Relaxed structures from a DFT study of GaMe3 adsorbed on α-cristobalite SiO2(101) with 2.4 OSiMe3 and 2.4 OH per nm²

They can include metastable forms and reference structures, such as a clean host or a free molecule. Learned potentials proposed many of the starting structures, and made any amorphous part.

A slab (C15GaH57O64Si36), relaxed in r2SCAN+rVV10 with the first 40 atoms held:
173
Lattice="12.8567 0 0 -2.0524 12.6918 0 0 0 33" pbc="T T F"
H 7.08 2.814 5
H 3.353 5.987 5
H -0.375 9.16 5
H 8.755 12.333 5
H 1.73 0.184 5.474
H 10.859 3.357 5.474
H 7.132 6.53 5.474
H 3.405 9.703 5.474
O 5.86 1.102 6.332
O 2.133 4.275 6.332
O 11.262 7.448 6.332
O 7.535 10.621 6.332
Si 6.589 2.542 6.355
Si 2.862 5.715 6.355
Si -0.866 8.888 6.355
Si 8.264 12.061 6.355
Si 2.254 0.294 6.843
O 9.267 0.518 6.773
Si 11.383 3.467 6.843
O 5.539 3.691 6.773
Si 7.656 6.64 6.843
O 1.812 6.864 6.773
Si 3.929 9.813 6.843
O 10.941 10.037 6.773
O 0 2.816 6.898
O 9.129 5.989 6.898
O 5.402 9.162 6.898
O 1.675 12.335 6.898
Si 5.232 0.017 7.345
O 2.383 1.84 7.29
Si 1.505 3.19 7.345
O 11.512 5.013 7.29
Si 10.634 6.363 7.345
O 7.785 8.186 7.29
Si 6.907 9.536 7.345
O 4.058 11.358 7.29
O 7.806 2.577 7.414
O 4.078 5.75 7.414
O 0.351 8.923 7.414
O 9.48 12.096 7.414
Si 9.105 1.723 7.836
Si 5.378 4.894 7.839
Si 1.648 8.067 7.836
O 10.412 2.67 7.865
O 6.683 5.846 7.864
O 2.955 9.015 7.865
Si 10.778 11.235 7.852
O -0.776 12.192 7.866
O 5.253 0.621 8.849
O 10.681 6.997 8.829
O 6.944 10.158 8.843
O 1.516 3.788 8.863
O 8.897 1.122 9.312
O 5.189 4.288 9.318
O 1.427 7.449 9.304
O 10.59 10.638 9.342
O 9.76 4.982 10.222
O 5.955 8.158 10.195
O 2.165 11.349 10.236
Si 4.871 0.131 10.345
O 0.576 1.835 10.322
Si 10.336 6.49 10.322
Si 6.564 9.649 10.331
Si 1.201 3.33 10.383
O 11.128 0.583 10.636
O 7.454 3.794 10.621
O 3.693 6.897 10.554
Si 2.196 7.469 10.72
O -0.081 10.074 10.749
Si 9.609 1.123 10.755
Si 5.93 4.301 10.751
Si -1.598 10.616 10.815
O 3.781 1.123 11.007
O 9.202 7.438 10.968
O 5.45 10.608 11.003
O 0.101 4.281 11.105
Si 8.926 4.037 11.243
O 11.661 6.56 11.234
Si 5.143 7.189 11.206
O 6.18 0.152 11.282
Si 12.588 0.837 11.265
O 2.529 3.382 11.296
O 2.256 8.969 11.315
O 7.854 9.664 11.291
Si 1.422 10.355 11.28
O 9.678 2.613 11.384
O 5.938 5.794 11.38
O -1.564 12.121 11.438
O 8.767 0.147 11.703
O 5.134 3.293 11.714
O 1.398 6.507 11.728
O 10.409 9.647 11.779
Si 3.746 2.483 11.881
Si 0.007 5.705 11.887
Si 9.054 8.767 11.889
Si 5.36 11.978 11.869
O 8.901 4.671 12.733
O 5.028 7.838 12.687
O 12.485 1.498 12.776
H 12.167 2.408 12.836
H 4.716 8.745 12.764
O 1.472 10.931 12.786
H 8.538 5.555 12.851
H 9.077 11.38 13.035
H 0.799 11.524 13.136
H -0.059 8.577 13.304
O 3.554 2.154 13.443
O 8.77 8.292 13.386
O 5.152 11.626 13.42
H 6.441 1.971 13.49
O -0.237 5.493 13.461
H 3.983 5.261 13.639
H 7.809 12.345 13.783
H 8.146 1.758 13.898
H 11.167 8.244 13.883
C 8.754 11.84 13.968
H 1.817 0.3 14.182
H 5.438 4.416 14.17
C -0.64 8.239 14.166
C 7.125 1.639 14.274
H 1.12 3.856 14.35
H 2.358 7.101 14.28
H -0.883 11.339 14.387
C 4.415 4.676 14.454
H 7.161 5.904 14.643
H 6.5 9.888 14.64
Ga 12.164 0.371 14.687
Si -0.025 6.578 14.725
H 8.561 11.035 14.678
H 2.312 12.577 14.71
Si 3.459 3.117 14.808
C -0.895 12.359 14.784
Si 4.804 12.55 14.773
Si 8.225 8.112 14.945
H 5.778 8.29 14.863
H -0.498 8.98 14.956
H 7.025 2.324 15.119
C 1.655 3.339 15.146
H 8.855 5.676 15.102
H 2.967 10.99 15.1
H 11.465 2.81 15.172
C 1.77 6.818 15.156
C 6.585 8.948 15.185
H 1.214 2.347 15.261
H 4.466 5.327 15.331
C 7.972 6.295 15.264
C 3.085 12.062 15.28
H 2.236 5.947 15.611
C 11.485 1.886 15.758
H 9.892 9.761 15.805
H -0.484 12.33 15.796
H 1.835 7.644 15.871
H 6.998 12.211 15.947
H 10.836 5.761 15.953
H 10.458 1.685 16.074
H 1.481 3.876 16.08
C 9.495 8.797 16.128
C 11.9 5.871 16.169
H 6.447 9.16 16.248
C 5.939 12.184 16.204
H 5.205 2.026 16.257
C 4.155 2.299 16.325
H 7.662 6.16 16.305
H 10.338 8.119 16.255
H 2.915 12.249 16.341
H -0.576 4.881 16.425
H 3.582 1.412 16.599
H 12.083 2.088 16.649
H 5.718 11.223 16.667
H 7.814 0.266 16.958
H 4.052 3.021 17.142
H -0.856 6.509 17.05
H 9.032 8.937 17.109

A slab (C15GaH57O64Si36), relaxed in r2SCAN+rVV10 with the first 40 atoms held:
173
Lattice="12.8567 0 0 -2.0524 12.6918 0 0 0 33" pbc="T T F"
H 7.08 2.814 5
H 3.353 5.987 5
H -0.375 9.16 5
H 8.755 12.333 5
H 1.73 0.184 5.474
H 10.859 3.357 5.474
H 7.132 6.53 5.474
H 3.405 9.703 5.474
O 5.86 1.102 6.332
O 2.133 4.275 6.332
O 11.262 7.448 6.332
O 7.535 10.621 6.332
Si 6.589 2.542 6.355
Si 2.862 5.715 6.355
Si -0.866 8.888 6.355
Si 8.264 12.061 6.355
Si 2.254 0.294 6.843
O 9.267 0.518 6.773
Si 11.383 3.467 6.843
O 5.539 3.691 6.773
Si 7.656 6.64 6.843
O 1.812 6.864 6.773
Si 3.929 9.813 6.843
O 10.941 10.037 6.773
O 0 2.816 6.898
O 9.129 5.989 6.898
O 5.402 9.162 6.898
O 1.675 12.335 6.898
Si 5.232 0.017 7.345
O 2.383 1.84 7.29
Si 1.505 3.19 7.345
O 11.512 5.013 7.29
Si 10.634 6.363 7.345
O 7.785 8.186 7.29
Si 6.907 9.536 7.345
O 4.058 11.358 7.29
O 7.806 2.577 7.414
O 4.078 5.75 7.414
O 0.351 8.923 7.414
O 9.48 12.096 7.414
Si 9.105 1.723 7.836
Si 5.378 4.894 7.839
Si 1.648 8.067 7.835
O 10.412 2.67 7.865
O 6.683 5.846 7.864
O 2.955 9.015 7.865
Si 10.778 11.235 7.852
O -0.776 12.192 7.866
O 5.255 0.622 8.848
O 10.68 6.998 8.829
O 6.944 10.157 8.844
O 1.517 3.788 8.862
O 8.896 1.122 9.312
O 5.189 4.288 9.318
O 1.425 7.448 9.303
O 10.592 10.637 9.342
O 9.755 4.987 10.222
O 5.948 8.162 10.197
O 2.158 11.353 10.232
Si 4.866 0.133 10.343
O 0.568 1.84 10.321
Si 10.332 6.494 10.322
Si 6.56 9.652 10.331
Si 1.197 3.334 10.383
O 11.124 0.581 10.64
O 7.451 3.795 10.626
O 3.689 6.894 10.556
Si 2.194 7.471 10.72
Si 9.605 1.125 10.756
Si 5.928 4.303 10.753
O -0.084 10.073 10.757
Si -1.599 10.618 10.816
O 3.777 1.129 10.999
O 9.199 7.443 10.967
O 5.447 10.614 11
O 0.098 4.289 11.101
Si 8.925 4.04 11.244
O 11.656 6.566 11.235
Si 5.139 7.19 11.208
O 6.171 0.153 11.287
Si 12.585 0.84 11.265
O 2.522 3.384 11.3
O 2.259 8.973 11.31
O 7.847 9.665 11.295
Si 1.422 10.358 11.28
O 9.679 2.616 11.382
O 5.937 5.797 11.38
O -1.563 12.125 11.434
O 8.759 0.154 11.706
O 5.128 3.297 11.715
O 1.392 6.516 11.732
O 10.404 9.653 11.781
Si 3.742 2.484 11.879
Si 0.003 5.711 11.887
Si 9.051 8.771 11.89
Si 5.354 11.981 11.869
O 8.905 4.672 12.734
O 5.021 7.838 12.689
O 12.484 1.499 12.777
H 12.162 2.408 12.839
H 4.705 8.744 12.766
O 1.479 10.938 12.784
H 8.538 5.553 12.857
H 9.056 11.41 13.002
H 0.791 11.503 13.152
H -0.055 8.581 13.31
O 3.552 2.15 13.44
O 8.771 8.294 13.388
O 5.148 11.625 13.42
H 6.437 1.967 13.496
O -0.243 5.495 13.46
H 3.986 5.259 13.647
H 7.798 12.347 13.8
H 8.142 1.757 13.909
H 11.168 8.252 13.887
C 8.749 11.842 13.955
H 1.815 0.285 14.167
H 5.437 4.408 14.18
C -0.639 8.242 14.171
C 7.119 1.636 14.282
H 1.119 3.854 14.337
H 2.355 7.095 14.284
H -0.892 11.324 14.361
C 4.414 4.669 14.462
H 7.151 5.905 14.624
H 6.5 9.89 14.636
H 8.572 11.014 14.643
Ga 12.165 0.36 14.682
Si -0.03 6.578 14.726
H 2.309 12.566 14.713
Si 3.454 3.111 14.806
C -0.896 12.34 14.767
Si 4.801 12.545 14.776
Si 8.219 8.108 14.944
H 5.772 8.296 14.864
H -0.495 8.981 14.964
H 7.015 2.318 15.128
C 1.647 3.333 15.135
H 8.839 5.67 15.101
H 2.968 10.982 15.107
H 1.206 2.341 15.243
H 11.465 2.794 15.188
C 1.766 6.811 15.159
C 6.583 8.951 15.183
H 4.463 5.315 15.341
C 7.957 6.292 15.255
C 3.083 12.054 15.285
H 2.228 5.938 15.613
C 11.493 1.867 15.77
H 9.867 9.76 15.837
H -0.48 12.3 15.776
H 1.834 7.635 15.877
H 6.995 12.19 15.949
H 10.826 5.771 15.953
H 10.47 1.661 16.094
H 1.467 3.866 16.07
C 9.486 8.782 16.136
C 11.891 5.871 16.167
H 10.339 8.113 16.241
H 6.447 9.165 16.246
C 5.936 12.175 16.207
H 5.191 2.016 16.263
C 4.14 2.288 16.325
H 7.635 6.155 16.292
H 2.912 12.243 16.345
H -0.592 4.876 16.417
H 3.567 1.4 16.592
H 12.099 2.065 16.656
H 5.706 11.219 16.675
H 7.819 0.263 16.957
H 4.032 3.007 17.144
H -0.857 6.502 17.053
H 9.026 8.889 17.122

A slab (C15GaH57O64Si36), relaxed in r2SCAN+rVV10 with the first 40 atoms held:
173
Lattice="12.8567 0 0 -2.0524 12.6918 0 0 0 33" pbc="T T F"
H 7.08 2.814 5
H 3.353 5.987 5
H -0.375 9.16 5
H 8.755 12.333 5
H 1.73 0.184 5.474
H 10.859 3.357 5.474
H 7.132 6.53 5.474
H 3.405 9.703 5.474
O 5.86 1.102 6.332
O 2.133 4.275 6.332
O 11.262 7.448 6.332
O 7.535 10.621 6.332
Si 6.589 2.542 6.355
Si 2.862 5.715 6.355
Si -0.866 8.888 6.355
Si 8.264 12.061 6.355
Si 2.254 0.294 6.843
O 9.267 0.518 6.773
Si 11.383 3.467 6.843
O 5.539 3.691 6.773
Si 7.656 6.64 6.843
O 1.812 6.864 6.773
Si 3.929 9.813 6.843
O 10.941 10.037 6.773
O 0 2.816 6.898
O 9.129 5.989 6.898
O 5.402 9.162 6.898
O 1.675 12.335 6.898
Si 5.232 0.017 7.345
O 2.383 1.84 7.29
Si 1.505 3.19 7.345
O 11.512 5.013 7.29
Si 10.634 6.363 7.345
O 7.785 8.186 7.29
Si 6.907 9.536 7.345
O 4.058 11.358 7.29
O 7.806 2.577 7.414
O 4.078 5.75 7.414
O 0.351 8.923 7.414
O 9.48 12.096 7.414
Si 9.103 1.723 7.834
Si 5.376 4.89 7.844
Si 1.65 8.067 7.843
O 10.411 2.671 7.866
O 6.681 5.843 7.866
O 2.956 9.018 7.866
Si 10.777 11.235 7.853
O -0.774 12.189 7.866
O 5.264 0.646 8.831
O 1.545 3.806 8.844
O 10.679 6.99 8.837
O 6.931 10.158 8.844
O 8.875 1.132 9.311
O 5.173 4.279 9.323
O 1.451 7.479 9.33
O 10.575 10.643 9.343
O 9.572 5.079 10.217
O 5.843 8.246 10.237
Si 4.825 0.215 10.32
O 0.487 1.896 10.281
Si 1.122 3.38 10.344
Si 10.231 6.553 10.326
Si 6.487 9.725 10.339
O 2.1 11.437 10.254
O 11.092 0.585 10.635
Si 9.598 1.174 10.749
O 7.361 3.732 10.734
Si 5.861 4.326 10.784
O 3.62 6.941 10.764
Si 2.122 7.538 10.797
O -0.127 10.104 10.783
Si -1.634 10.679 10.827
O 3.728 1.252 10.889
O 0.015 4.405 10.923
O 9.13 7.584 10.9
O 5.391 10.755 10.934
O 6.109 0.273 11.29
Si 12.545 0.895 11.275
O 9.693 2.685 11.33
O 2.39 3.449 11.339
Si 8.855 4.065 11.257
O 5.957 5.85 11.321
O 11.496 6.579 11.326
Si 5.122 7.236 11.279
O 7.75 9.763 11.341
Si 1.367 10.442 11.306
O 2.189 9.051 11.37
O -1.558 12.194 11.398
O 8.726 0.262 11.74
O 4.977 3.431 11.791
O 1.238 6.626 11.784
O 10.329 9.767 11.813
Si 5.305 12.096 11.835
Si 3.627 2.543 11.858
Si -0.098 5.721 11.859
Si 8.984 8.869 11.879
O 12.436 1.51 12.77
O 8.876 4.683 12.759
O 5.185 7.835 12.777
O 1.383 11.077 12.801
H 12.057 2.388 12.874
H 8.355 5.475 12.922
H 1.025 11.964 12.917
H 4.465 8.369 13.136
O 3.383 2.027 13.362
O -0.288 5.276 13.393
O 8.723 8.367 13.377
O 5.102 11.777 13.398
H 7.546 2.219 13.463
H -0.082 8.262 13.637
H 11.041 8.036 13.845
H 5.901 1.838 13.968
H 3.392 5.066 14.026
H 6.604 6.238 14.122
H 2.235 8.692 14.074
H 6.22 9.781 14.21
C 6.945 1.807 14.279
C -0.851 7.907 14.331
H 3.619 9.771 14.276
H 0.735 3.384 14.491
H 4.926 4.348 14.527
H 7.821 11.992 14.486
H 9.785 1.054 14.568
Si 7.517 0.082 14.687
C 3.055 8.957 14.742
Si 3.104 2.735 14.849
C 3.867 4.434 14.784
Si -0.491 6.144 14.804
H 3.704 8.094 14.901
Si 7.999 8.152 14.853
C 9.365 0.132 14.977
H 0.888 1.704 15.001
H 8.04 5.64 14.996
C 7.29 6.43 14.95
H 7.073 2.478 15.133
H 10.116 5.182 15.131
C 6.65 9.396 15.133
C 1.274 2.713 15.16
H -0.824 8.568 15.199
H 1.904 6.583 15.282
H 3.795 4.954 15.742
C 11.036 5.219 15.716
H 5.842 8.935 15.706
H 7.027 10.239 15.714
H 0.367 10.982 15.653
C 1.058 6.181 15.839
H 3.459 11.987 15.846
H 11.374 4.188 15.855
H 6.697 6.354 15.867
H 9.614 0.097 16.041
H 3.594 0.654 16.075
H 9.732 9.399 16.093
C 4.517 12.046 16.122
C 3.902 1.698 16.169
H 4.989 1.739 16.15
H 1.052 2.998 16.191
H 1.343 5.211 16.243
H 10.04 7.664 16.223
C 9.258 8.419 16.198
H 4.885 11.046 16.355
Ga 2.388 9.597 16.474
C 0.718 10.617 16.619
H 10.814 5.63 16.702
H 0.871 6.848 16.69
H -0.06 9.97 17.037
H 4.588 12.655 17.026
H 3.569 2.046 17.151
H 8.743 8.404 17.164
H 0.827 11.457 17.308
H 4.349 8.723 17.914
C 3.341 9.089 18.114
H 2.793 8.29 18.622
H 3.407 9.927 18.811

A slab (C15GaH57O64Si36), relaxed in r2SCAN+rVV10 with the first 40 atoms held:
173
Lattice="12.8567 0 0 -2.0524 12.6918 0 0 0 33" pbc="T T F"
H 7.08 2.814 5
H 3.353 5.987 5
H -0.375 9.16 5
H 8.755 12.333 5
H 1.73 0.184 5.474
H 10.859 3.357 5.474
H 7.132 6.53 5.474
H 3.405 9.703 5.474
O 5.86 1.102 6.332
O 2.133 4.275 6.332
O 11.262 7.448 6.332
O 7.535 10.621 6.332
Si 6.589 2.542 6.355
Si 2.862 5.715 6.355
Si -0.866 8.888 6.355
Si 8.264 12.061 6.355
Si 2.254 0.294 6.843
O 9.267 0.518 6.773
Si 11.383 3.467 6.843
O 5.539 3.691 6.773
Si 7.656 6.64 6.843
O 1.812 6.864 6.773
Si 3.929 9.813 6.843
O 10.941 10.037 6.773
O 0 2.816 6.898
O 9.129 5.989 6.898
O 5.402 9.162 6.898
O 1.675 12.335 6.898
Si 5.232 0.017 7.345
O 2.383 1.84 7.29
Si 1.505 3.19 7.345
O 11.512 5.013 7.29
Si 10.634 6.363 7.345
O 7.785 8.186 7.29
Si 6.907 9.536 7.345
O 4.058 11.358 7.29
O 7.806 2.577 7.414
O 4.078 5.75 7.414
O 0.351 8.923 7.414
O 9.48 12.096 7.414
Si 9.103 1.723 7.834
Si 5.376 4.89 7.844
Si 1.65 8.067 7.843
O 10.411 2.671 7.866
O 6.681 5.843 7.866
O 2.956 9.017 7.866
Si 10.777 11.235 7.853
O -0.774 12.189 7.866
O 5.266 0.645 8.831
O 1.543 3.806 8.844
O 10.679 6.99 8.837
O 6.931 10.157 8.845
O 8.876 1.132 9.312
O 5.175 4.278 9.324
O 1.448 7.479 9.331
O 10.577 10.643 9.342
O 9.586 5.071 10.22
O 5.856 8.238 10.237
Si 4.834 0.207 10.321
O 0.496 1.891 10.28
Si 1.128 3.376 10.344
Si 10.239 6.548 10.326
Si 6.495 9.719 10.341
O 2.114 11.427 10.253
O 11.097 0.586 10.629
Si 9.602 1.17 10.748
O 7.367 3.735 10.729
O 3.625 6.942 10.748
Si 5.865 4.322 10.784
Si 2.126 7.534 10.794
O -0.119 10.106 10.776
Si -1.628 10.676 10.824
O 3.734 1.24 10.894
O 0.021 4.395 10.932
O 9.136 7.573 10.905
O 5.397 10.743 10.944
O 6.12 0.266 11.287
Si 12.55 0.893 11.273
O 9.693 2.679 11.336
O 2.401 3.443 11.334
Si 8.86 4.062 11.259
O 5.955 5.844 11.327
O 11.51 6.579 11.32
Si 5.124 7.232 11.275
O 7.762 9.757 11.338
Si 1.374 10.438 11.305
O 2.19 9.044 11.376
O -1.557 12.19 11.399
O 8.735 0.25 11.738
O 4.986 3.42 11.789
O 1.251 6.614 11.782
O 10.341 9.758 11.81
Si 5.313 12.088 11.839
Si 3.633 2.535 11.857
Si -0.09 5.717 11.861
Si 8.994 8.864 11.879
O 12.44 1.51 12.768
O 8.878 4.681 12.76
O 5.178 7.831 12.774
O 1.388 11.075 12.799
H 12.061 2.388 12.87
H 8.358 5.474 12.922
H 1.038 11.965 12.913
H 4.464 8.38 13.122
O 3.386 2.022 13.361
O -0.288 5.282 13.396
O 8.739 8.366 13.379
O 5.107 11.777 13.403
H 7.524 2.218 13.454
H -0.061 8.274 13.641
H 11.061 8.047 13.845
H 5.887 1.821 13.974
H 3.436 5.048 14.056
H 6.607 6.248 14.12
H 2.256 8.695 14.1
H 6.216 9.757 14.197
C 6.934 1.805 14.276
C -0.831 7.918 14.333
H 3.636 9.78 14.299
H 7.839 12.046 14.426
H 0.749 3.396 14.484
H 9.775 1.099 14.581
H 4.955 4.306 14.564
Si 7.526 0.087 14.689
C 3.895 4.404 14.812
Si -0.472 6.155 14.806
C 3.081 8.958 14.763
Si 3.108 2.715 14.854
H 3.737 8.098 14.906
Si 8.011 8.156 14.853
C 9.376 0.155 14.959
H 0.877 1.714 14.992
H 8.038 5.644 14.998
C 7.292 6.438 14.951
H 7.059 2.482 15.126
C 6.672 9.411 15.122
C 1.276 2.717 15.155
H 10.129 5.216 15.17
H -0.805 8.578 15.202
H 1.934 6.571 15.254
C 11.061 5.24 15.736
H 5.88 8.975 15.737
H 7.067 10.275 15.656
H 0.373 10.928 15.716
H 3.82 4.917 15.774
C 1.088 6.186 15.825
H 11.39 4.204 15.864
H 6.696 6.365 15.866
H 3.486 11.982 15.878
H 9.643 0.081 16.016
H 3.572 0.608 16.044
H 9.742 9.399 16.099
C 4.547 12.054 16.139
C 3.884 1.649 16.163
H 4.971 1.684 16.156
H 1.051 3.004 16.185
H 1.365 5.217 16.235
H 10.048 7.664 16.228
C 9.267 8.42 16.202
H 4.926 11.059 16.38
Ga 2.424 9.569 16.508
H 10.863 5.648 16.728
H 0.919 6.864 16.67
C 0.743 10.568 16.677
H 4.625 12.674 17.035
H 3.543 1.978 17.148
H -0.02 9.91 17.106
H 8.75 8.403 17.166
H 0.85 11.41 17.363
H 4.417 8.731 17.928
C 3.396 9.054 18.136
H 2.878 8.22 18.619
H 3.428 9.873 18.857

A slab (C12H48O64Si36), relaxed in r2SCAN+rVV10 with the first 40 atoms held:
160
Lattice="12.8567 0 0 -2.0524 12.6918 0 0 0 29" pbc="T T F"
H 7.08 2.814 5
H 3.353 5.987 5
H -0.375 9.16 5
H 8.755 12.333 5
H 1.73 0.184 5.474
H 10.859 3.357 5.474
H 7.132 6.53 5.474
H 3.405 9.703 5.474
O 5.86 1.102 6.332
O 2.133 4.275 6.332
O 11.262 7.448 6.332
O 7.535 10.621 6.332
Si 6.589 2.542 6.355
Si 2.862 5.715 6.355
Si -0.866 8.888 6.355
Si 8.264 12.061 6.355
Si 2.254 0.294 6.843
O 9.267 0.518 6.773
Si 11.383 3.467 6.843
O 5.539 3.691 6.773
Si 7.656 6.64 6.843
O 1.812 6.864 6.773
Si 3.929 9.813 6.843
O 10.941 10.037 6.773
O 0 2.816 6.898
O 9.129 5.989 6.898
O 5.402 9.162 6.898
O 1.675 12.335 6.898
Si 5.232 0.017 7.345
O 2.383 1.84 7.29
Si 1.505 3.19 7.345
O 11.512 5.013 7.29
Si 10.634 6.363 7.345
O 7.785 8.186 7.29
Si 6.907 9.536 7.345
O 4.058 11.358 7.29
O 7.806 2.577 7.414
O 4.078 5.75 7.414
O 0.351 8.923 7.414
O 9.48 12.096 7.414
Si 9.104 1.722 7.834
Si 5.377 4.891 7.847
Si 1.649 8.069 7.84
O 10.411 2.671 7.866
O 6.681 5.845 7.866
O 2.957 9.015 7.865
Si 10.778 11.235 7.854
O -0.774 12.19 7.865
O 5.279 0.634 8.836
O 1.523 3.801 8.85
O 10.676 7 8.828
O 6.934 10.15 8.847
O 8.878 1.123 9.308
O 5.18 4.295 9.334
O 1.43 7.486 9.325
O 10.586 10.639 9.345
O 9.597 5.071 10.213
O 2.112 11.41 10.24
Si 4.833 0.189 10.321
O 0.481 1.889 10.297
Si 10.241 6.552 10.316
O 5.864 8.23 10.261
Si 6.502 9.713 10.342
Si 1.117 3.372 10.355
O 11.09 0.574 10.65
Si 9.595 1.164 10.749
O 7.368 3.764 10.741
O 3.626 6.933 10.683
Si 5.858 4.325 10.802
Si 2.13 7.527 10.777
O -0.116 10.096 10.794
Si -1.625 10.669 10.83
O 3.727 1.222 10.879
O 9.131 7.571 10.891
O 5.395 10.729 10.941
O 0.015 4.384 10.973
O 6.103 0.237 11.313
Si 12.544 0.883 11.29
O 9.686 2.675 11.325
O 2.404 3.432 11.328
Si 8.871 4.067 11.258
O 11.521 6.597 11.293
Si 5.098 7.228 11.277
O 7.762 9.757 11.345
Si 1.385 10.425 11.306
O 5.911 5.836 11.388
O 2.206 9.032 11.375
O -1.557 12.183 11.404
O 8.719 0.25 11.736
Si 3.631 2.513 11.847
O 4.99 3.388 11.784
O 1.267 6.6 11.764
O 10.337 9.75 11.81
Si 5.311 12.069 11.848
Si -0.094 5.734 11.862
Si 8.993 8.853 11.875
O 12.44 1.488 12.791
O 8.918 4.677 12.76
O 5.05 7.833 12.782
O 1.425 11.062 12.798
H 12.063 2.366 12.904
H 8.45 5.5 12.931
H 4.665 8.706 12.912
H 1.076 11.95 12.926
O 3.385 1.991 13.348
O -0.314 5.384 13.415
O 8.725 8.331 13.364
O 5.137 11.702 13.403
H -0.005 8.463 13.484
H 7.64 2.152 13.623
H 11.151 8.177 13.854
H 5.958 1.739 13.956
H 3.821 4.962 14.166
H 9.881 0.403 14.274
H 6.792 6.068 14.329
C -0.696 8.102 14.252
H 6.405 9.888 14.301
C 6.971 1.7 14.36
H 0.9 3.59 14.404
H 2.212 6.793 14.623
H 5.21 4.009 14.686
Si 5.448 12.647 14.749
Si -0.221 6.377 14.758
Si 3.164 2.663 14.858
C 4.164 4.235 14.906
Si 8.062 8.118 14.869
H 0.83 1.944 15.035
H 8.361 5.612 15.034
C 1.344 2.904 15.127
C 7.55 6.338 15.072
H -0.615 8.791 15.097
C 6.55 9.174 15.11
C 7.275 12.678 15.118
H 5.653 8.557 15.174
H 7.007 2.33 15.253
H 7.692 11.696 15.341
C 1.521 6.468 15.404
H 10.479 5.559 15.656
H 1.881 5.523 15.806
H 3.413 11.783 15.833
H 4.123 4.718 15.885
H 3.335 0.464 15.975
H 9.515 0.631 15.982
C 11.509 5.591 16.012
H 9.665 9.633 15.981
H 6.642 9.737 16.041
H 4.854 1.352 16.13
C 3.77 1.454 16.131
H 1.153 3.294 16.13
H 7.071 6.235 16.051
H 10.201 7.96 16.148
C 9.325 8.607 16.144
C 4.458 11.89 16.129
H 11.827 4.561 16.191
H 1.562 7.211 16.207
H 4.832 10.896 16.377
H 11.525 6.118 16.969
H 4.492 12.5 17.034
H 3.468 1.79 17.127
H 8.869 8.561 17.137
